Relaxed structures: Fm-3m Al(100) on Pnma SrCaSn(101)

17 cells of Al(100) on 2 of SrCaSn(101), with [05-1] along [010]; the film is strained by +1.8% and −4.1% in the plane and +1.5% along its normal. The learned potential PET-MAD placed the film on the substrate, for up to three pairs of terminations. DFT then relaxed up to 6 Å on each side of the interface, with the rest of the substrate held and the rest of the film rigid, and the same atoms of each slab alone.

The interface (Al102Ca32Sn32Sr32), relaxed in r2SCAN+rVV10:
198
Lattice="-10.2823 0 0 -5.1412 -12.7726 0 0 0 50.4" pbc="T T F"
Sr -6.418 -1.707 7.271
Sr -1.277 -1.707 7.271
Sn -14.138 -12.086 7.544
Sn -8.996 -12.086 7.544
Sr -9 -8.81 7.748
Sr -3.859 -8.81 7.748
Ca -11.57 -5.647 8.078
Ca -6.429 -5.647 8.078
Sn -9 -3.994 8.651
Sn -3.859 -3.994 8.651
Ca -11.567 -11.267 9.033
Ca -6.426 -11.267 9.033
Ca -8.993 -1.112 10.065
Ca -3.852 -1.112 10.065
Sn -11.57 -8.2 10.153
Sn -6.429 -8.2 10.153
Ca -9 -6.394 10.827
Ca -3.859 -6.394 10.827
Sr -11.568 -3.683 11.37
Sr -6.427 -3.683 11.37
Sr -14.139 -10.409 11.618
Sr -8.998 -10.409 11.618
Sn -6.423 -0.274 11.777
Sn -1.281 -0.274 11.777
Sn -8.997 -4.774 13.624
Sn -3.856 -4.774 13.624
Sr -11.568 -7.467 13.665
Sr -6.426 -7.467 13.665
Sr -8.997 -1.321 13.938
Sr -3.856 -1.321 13.938
Ca -11.568 -11.363 14.421
Ca -6.426 -11.363 14.421
Sn -8.997 -9.576 15.012
Sn -3.856 -9.576 15.012
Ca -11.568 -3.953 15.317
Ca -6.426 -3.953 15.317
Ca -8.997 -6.63 16.308
Ca -3.856 -6.63 16.308
Sn -6.426 -1.007 16.614
Sn -1.285 -1.007 16.614
Ca -14.138 -11.993 17.205
Ca -8.997 -11.993 17.205
Sr -11.568 -9.263 17.687
Sr -6.426 -9.263 17.687
Sn -11.568 -5.809 18.001
Sn -6.426 -5.809 18.001
Sr -8.997 -3.116 17.961
Sr -3.856 -3.116 17.961
Sn -14.138 -10.321 19.955
Sn -8.997 -10.321 19.955
Sr -6.426 -0.242 19.996
Sr -1.285 -0.242 19.996
Sr -8.997 -6.868 20.269
Sr -3.856 -6.868 20.269
Ca -11.568 -4.137 20.752
Ca -6.426 -4.137 20.752
Sn -8.997 -2.35 21.342
Sn -3.856 -2.35 21.342
Ca -11.568 -9.5 21.648
Ca -6.426 -9.5 21.648
Ca -14.138 -12.177 22.639
Ca -8.997 -12.177 22.639
Sn -11.568 -6.554 22.945
Sn -6.426 -6.554 22.945
Ca -8.997 -4.768 23.535
Ca -3.856 -4.768 23.535
Sr -6.426 -2.037 24.018
Sr -1.285 -2.037 24.018
Sn -11.568 -11.356 24.332
Sn -6.426 -11.356 24.332
Sr -8.997 -8.663 24.291
Sr -3.856 -8.663 24.291
Sr -11.544 -5.803 26.308
Sr -6.447 -5.749 26.344
Sn -8.993 -3.139 26.301
Sn -3.834 -3.118 26.26
Sr -14.154 -12.363 26.606
Sr -8.981 -12.363 26.572
Ca -11.575 -9.666 27.073
Ca -6.437 -9.639 27.071
Sn -9.012 -7.91 27.737
Sn -3.871 -7.913 27.713
Ca -6.401 -2.236 27.824
Ca -1.274 -2.341 27.862
Sn -6.451 -12.143 29.005
Ca -3.785 -4.937 29.005
Sn -11.579 -12.056 29.125
Ca -9.046 -5.037 29.134
Ca -8.935 -10.259 30.065
Ca -14.277 -10.425 30.239
Sr -11.746 -7.679 30.185
Sr -6.307 -7.375 30.156
Sr -3.82 -1.359 30.336
Sn -6.36 -3.941 30.379
Sr -9 -1.472 30.356
Sn -11.57 -3.986 30.675
Al -6.696 -12.104 31.776
Al -11.401 -12.025 31.908
Al -3.982 -7.549 32.773
Al -5.474 -5.191 32.771
Al -9.54 -4.308 32.821
Al -6.609 -9.206 32.858
Al -10.197 -8.428 32.942
Al -8.025 -6.688 32.911
Al -11.896 -5.936 32.944
Al -7.06 -2.902 32.918
Al -8.946 -11.056 33.002
Al -12.64 -9.81 32.981
Al -3.159 -3.531 32.954
Al -0.786 -1.823 32.967
Al -4.739 -11.206 33.2
Al -8.341 -0.581 33.24
Al -4.735 -1.216 33.276
Al -5.972 -7.073 34.836
Al -12.305 -7.84 34.936
Al -9.926 -6.318 34.884
Al -3.568 -5.572 34.867
Al -7.498 -4.822 34.89
Al -11.424 -4.025 34.881
Al -6.873 -10.884 35.002
Al -10.76 -10.111 35.035
Al -4.43 -9.261 34.991
Al -8.352 -8.598 34.967
Al -5.099 -3.339 34.977
Al -9.019 -2.58 34.975
Al -2.624 -1.774 35.038
Al -13.14 -11.527 35.144
Al -0.194 -0.305 35.125
Al -6.592 -1.066 35.172
Al -9.278 -12.35 35.26
Al -6.389 -8.941 37.015
Al -10.341 -8.178 37.016
Al -3.983 -7.412 37.021
Al -7.924 -6.708 37.008
Al -11.868 -5.923 36.965
Al -5.535 -5.223 36.965
Al -9.435 -4.463 36.972
Al -3.113 -3.715 36.982
Al -7.046 -2.967 37.034
Al -10.958 -2.229 37.044
Al -7.295 -12.715 37.084
Al -11.244 -11.949 37.104
Al -4.877 -11.175 37.053
Al -8.801 -10.417 37.075
Al -12.737 -9.654 37.058
Al -4.605 -1.489 37.115
Al -8.559 -0.708 37.093
Al -9.284 -12.333 39.044
Al -13.215 -11.582 39.044
Al -6.864 -10.831 39.044
Al -10.796 -10.079 39.044
Al -4.445 -9.328 39.044
Al -8.376 -8.576 39.044
Al -12.308 -7.825 39.044
Al -5.957 -7.074 39.044
Al -9.888 -6.322 39.044
Al -3.538 -5.571 39.044
Al -7.469 -4.82 39.044
Al -11.4 -4.069 39.044
Al -5.05 -3.317 39.044
Al -8.981 -2.566 39.044
Al -2.63 -1.815 39.044
Al -6.562 -1.063 39.044
Al -0.211 -0.312 39.044
Al -7.32 -12.708 41.077
Al -11.251 -11.957 41.077
Al -4.9 -11.206 41.077
Al -8.832 -10.454 41.077
Al -12.763 -9.703 41.077
Al -6.412 -8.952 41.077
Al -10.344 -8.2 41.077
Al -3.993 -7.449 41.077
Al -7.924 -6.698 41.077
Al -11.856 -5.946 41.077
Al -5.505 -5.195 41.077
Al -9.437 -4.444 41.077
Al -3.086 -3.692 41.077
Al -7.017 -2.941 41.077
Al -10.949 -2.19 41.077
Al -4.598 -1.438 41.077
Al -8.529 -0.687 41.077
Al -9.285 -12.333 43.126
Al -13.216 -11.582 43.126
Al -6.865 -10.831 43.126
Al -10.797 -10.079 43.126
Al -4.446 -9.328 43.126
Al -8.377 -8.577 43.126
Al -12.309 -7.825 43.126
Al -5.958 -7.074 43.126
Al -9.89 -6.323 43.126
Al -3.539 -5.571 43.126
Al -7.47 -4.82 43.126
Al -11.402 -4.069 43.126
Al -5.051 -3.317 43.126
Al -8.982 -2.566 43.126
Al -2.631 -1.815 43.126
Al -6.563 -1.063 43.126
Al -0.212 -0.312 43.126

The strained slab of Fm-3m Al(100) alone (Al102), relaxed in r2SCAN+rVV10:
102
Lattice="-10.2823 0 0 -5.1412 -12.7726 0 0 0 24" pbc="T T F"
Al -7.315 -12.7 6.952
Al -11.246 -11.949 6.952
Al -4.896 -11.198 6.952
Al -8.827 -10.446 6.952
Al -12.759 -9.695 6.952
Al -6.408 -8.944 6.952
Al -10.339 -8.192 6.952
Al -3.988 -7.441 6.952
Al -7.92 -6.69 6.952
Al -11.851 -5.938 6.952
Al -5.5 -5.187 6.952
Al -9.432 -4.436 6.952
Al -3.081 -3.684 6.952
Al -7.013 -2.933 6.952
Al -10.944 -2.182 6.952
Al -4.593 -1.43 6.952
Al -8.525 -0.679 6.952
Al -9.28 -12.325 8.983
Al -13.212 -11.573 8.983
Al -6.861 -10.822 8.983
Al -10.793 -10.07 8.983
Al -4.442 -9.319 8.983
Al -8.373 -8.568 8.983
Al -12.305 -7.816 8.983
Al -5.954 -7.065 8.983
Al -9.885 -6.314 8.983
Al -3.534 -5.562 8.983
Al -7.466 -4.811 8.983
Al -11.397 -4.06 8.983
Al -5.047 -3.308 8.983
Al -8.978 -2.557 8.983
Al -2.627 -1.806 8.983
Al -6.559 -1.054 8.983
Al -0.208 -0.303 8.983
Al -7.315 -12.7 11.017
Al -11.246 -11.949 11.017
Al -4.895 -11.197 11.017
Al -8.827 -10.446 11.017
Al -12.758 -9.695 11.017
Al -6.407 -8.943 11.017
Al -10.339 -8.192 11.017
Al -3.988 -7.441 11.017
Al -7.92 -6.689 11.017
Al -11.851 -5.938 11.017
Al -5.5 -5.187 11.017
Al -9.432 -4.436 11.017
Al -3.081 -3.684 11.017
Al -7.012 -2.933 11.017
Al -10.944 -2.182 11.017
Al -4.593 -1.43 11.017
Al -8.524 -0.679 11.017
Al -9.28 -12.324 13.016
Al -13.212 -11.573 13.016
Al -6.861 -10.822 13.016
Al -10.792 -10.07 13.016
Al -4.442 -9.319 13.016
Al -8.373 -8.568 13.016
Al -12.305 -7.816 13.016
Al -5.954 -7.065 13.016
Al -9.885 -6.314 13.016
Al -3.534 -5.562 13.016
Al -7.466 -4.811 13.016
Al -11.397 -4.06 13.016
Al -5.046 -3.308 13.016
Al -8.978 -2.557 13.016
Al -2.627 -1.806 13.016
Al -6.559 -1.054 13.016
Al -0.208 -0.303 13.016
Al -7.316 -12.7 15.05
Al -11.248 -11.948 15.05
Al -4.897 -11.197 15.05
Al -8.829 -10.446 15.05
Al -12.76 -9.694 15.05
Al -6.409 -8.943 15.05
Al -10.341 -8.192 15.05
Al -3.99 -7.44 15.05
Al -7.921 -6.689 15.05
Al -11.853 -5.938 15.05
Al -5.502 -5.186 15.05
Al -9.433 -4.435 15.05
Al -3.083 -3.684 15.05
Al -7.014 -2.932 15.05
Al -10.945 -2.181 15.05
Al -4.595 -1.43 15.05
Al -8.526 -0.678 15.05
Al -9.282 -12.324 17.098
Al -13.213 -11.573 17.098
Al -6.862 -10.822 17.098
Al -10.794 -10.07 17.098
Al -4.443 -9.319 17.098
Al -8.374 -8.568 17.098
Al -12.306 -7.816 17.098
Al -5.955 -7.065 17.098
Al -9.886 -6.314 17.098
Al -3.536 -5.562 17.098
Al -7.467 -4.811 17.098
Al -11.399 -4.06 17.098
Al -5.048 -3.308 17.098
Al -8.979 -2.557 17.098
Al -2.628 -1.806 17.098
Al -6.56 -1.054 17.098
Al -0.209 -0.303 17.098
